Relaxed crystal structures

CuFeRu2O6 (C2/m), relaxed in r2SCAN+U:
{"group": "C2/m", "cell": {"a": 6.758, "b": 2.816, "c": 11.802, "beta": 92.1}, "sites": [["Cu", "2a", 0, 0, 0], ["Fe", "2c", 0, 0, 0.5], ["Ru", "4i", 0.3741, 0, 0.7526], ["O", "4i", 0.0866, 0, 0.7383], ["O", "4i", 0.3674, 0, 0.5812], ["O", "4i", 0.3836, 0, 0.9126]]}

CuFeRu2O6 (R3), relaxed in r2SCAN+U:
{"group": "R3", "cell": {"a": 5.11, "c": 13.771}, "sites": [["Cu", "3a", 0, 0, 0.295], ["Fe", "3a", 0, 0, 0.8236], ["Ru", "3a", 0, 0, 0.0286], ["Ru", "3a", 0, 0, 0.5237], ["O", "9b", 0.0215, 0.3385, 0.106], ["O", "9b", 0.6454, 0.9544, 0.6001]]}

CuFeRu2O6 (Ibca), relaxed in r2SCAN+U:
{"group": "Ibca", "cell": {"a": 9.464, "b": 9.673, "c": 9.288}, "sites": [["Ru", "8b", 0.25, 0.25, 0.25], ["Cu", "8c", 0.9787, 0, 0.25], ["Fe", "8d", 0.25, 0.9685, 0], ["Ru", "8e", 0, 0.25, 0.9607], ["O", "16f", 0.3843, 0.1611, 0.3927], ["O", "16f", 0.3767, 0.3907, 0.1581], ["O", "16f", 0.1526, 0.3828, 0.3915]]}

CuFeRu2O6 (C2/m), relaxed in r2SCAN+U:
{"group": "C2/m", "cell": {"a": 22.634, "b": 3.146, "c": 6.335, "beta": 98.32}, "sites": [["Fe", "4i", 0.0664, 0, 0.2975], ["Ru", "4i", 0.5674, 0, 0.7986], ["Ru", "4i", 0.1948, 0, 0.0613], ["Cu", "4i", 0.2043, 0, 0.5587], ["O", "4i", 0.0811, 0, 0.6152], ["O", "4i", 0.0599, 0, 0.9828], ["O", "4i", 0.5198, 0, 0.2908], ["O", "4i", 0.6521, 0, 0.9248], ["O", "4i", 0.1547, 0, 0.3042], ["O", "4i", 0.2492, 0, 0.8269]]}

CuFeRu2O6 (C2/m), relaxed in r2SCAN+U:
{"group": "C2/m", "cell": {"a": 66.316, "b": 3.112, "c": 6.386, "beta": 90.16}, "sites": [["Ru", "4i", 0.0244, 0, 0.2506], ["Ru", "4i", 0.5236, 0, 0.751], ["Ru", "4i", 0.0714, 0, 0.7585], ["Ru", "4i", 0.5722, 0, 0.2599], ["Ru", "4i", 0.6188, 0, 0.779], ["Ru", "4i", 0.1621, 0, 0.9797], ["Fe", "4i", 0.1183, 0, 0.277], ["Fe", "4i", 0.6982, 0, 0.7918], ["Fe", "4i", 0.2325, 0, 0.5951], ["Cu", "4i", 0.1645, 0, 0.4719], ["Cu", "4i", 0.697, 0, 0.2949], ["Cu", "4i", 0.2331, 0, 0.0957], ["O", "4i", 0.0236, 0, 0.9452], ["O", "4i", 0.024, 0, 0.5568], ["O", "4i", 0.5529, 0, 0.7605], ["O", "4i", 0.4943, 0, 0.7482], ["O", "4i", 0.0714, 0, 0.4529], ["O", "4i", 0.0728, 0, 0.0652], ["O", "4i", 0.6023, 0, 0.2855], ["O", "4i", 0.543, 0, 0.2494], ["O", "4i", 0.1166, 0, 0.9673], ["O", "4i", 0.1233, 0, 0.5873], ["O", "4i", 0.59, 0, 0.7489], ["O", "4i", 0.6476, 0, 0.8646], ["O", "4i", 0.1483, 0, 0.2406], ["O", "4i", 0.1797, 0, 0.7141], ["O", "4i", 0.6816, 0, 0.0572], ["O", "4i", 0.7138, 0, 0.5217], ["O", "4i", 0.2168, 0, 0.8659], ["O", "4i", 0.2488, 0, 0.3293]]}

CuFeRu2O6 (C2/m), relaxed in r2SCAN+U:
{"group": "C2/m", "cell": {"a": 44.435, "b": 3.111, "c": 6.382, "beta": 94.16}, "sites": [["Cu", "4i", 0.1749, 0, 0.1665], ["Cu", "4i", 0.2801, 0, 0.6212], ["Fe", "4i", 0.1714, 0, 0.6536], ["Fe", "4i", 0.2754, 0, 0.113], ["Ru", "4i", 0.0358, 0, 0.7693], ["Ru", "4i", 0.1075, 0, 0.321], ["Ru", "4i", 0.3925, 0, 0.1801], ["Ru", "4i", 0.4641, 0, 0.7312], ["O", "4i", 0.0079, 0, 0.2568], ["O", "4i", 0.064, 0, 0.2794], ["O", "4i", 0.0795, 0, 0.8064], ["O", "4i", 0.1366, 0, 0.8154], ["O", "4i", 0.151, 0, 0.3822], ["O", "4i", 0.1974, 0, 0.9407], ["O", "4i", 0.2531, 0, 0.8246], ["O", "4i", 0.3023, 0, 0.3888], ["O", "4i", 0.3903, 0, 0.8764], ["O", "4i", 0.3948, 0, 0.4854], ["O", "4i", 0.4637, 0, 0.4263], ["O", "4i", 0.4647, 0, 0.0355]]}
